Relaxed structures: Cmcm InI(010) on Pm-3m Ca3PN(100)

2 cells of InI(010) on 2 of Ca3PN(100), with [001] along [001]; the film is strained by −0.3% and −3.2% in the plane and +1.4% along its normal. The learned potential PET-MAD placed the film on the substrate, for up to three pairs of terminations. DFT then relaxed up to 6 Å on each side of the interface, with the rest of the substrate held and the rest of the film rigid, and the same atoms of each slab alone.

The strained slab of Cmcm InI(010) alone (16 I and 16 In atoms), relaxed in r2SCAN+rVV10:
32
Lattice="0 4.6974 0 -9.3948 0 0 0 0 38.4" pbc="T T F"
In -8.711 2.189 7.664
In -4.014 2.189 7.665
I -6.362 4.544 8.322
I -1.664 4.544 8.312
I -8.712 2.201 10.906
I -4.015 2.196 10.904
In -6.363 4.541 11.559
In -1.672 4.541 11.555
In -6.359 2.191 14.055
In -1.662 2.191 14.055
I -8.709 4.54 14.698
I -4.011 4.54 14.698
I -6.363 2.192 17.302
I -1.665 2.192 17.302
In -8.709 4.537 17.945
In -4.012 4.537 17.945
In -8.708 2.191 20.459
In -4.01 2.191 20.459
I -6.36 4.54 21.102
I -1.662 4.54 21.102
I -8.711 2.192 23.706
I -4.014 2.192 23.706
In -6.361 4.537 24.348
In -1.663 4.537 24.348
In -6.376 2.188 26.841
In -1.679 2.188 26.841
I -8.715 4.543 27.493
I -4.017 4.543 27.493
I -6.375 2.197 30.079
I -1.677 2.197 30.079
In -8.722 4.538 30.736
In -4.024 4.538 30.736
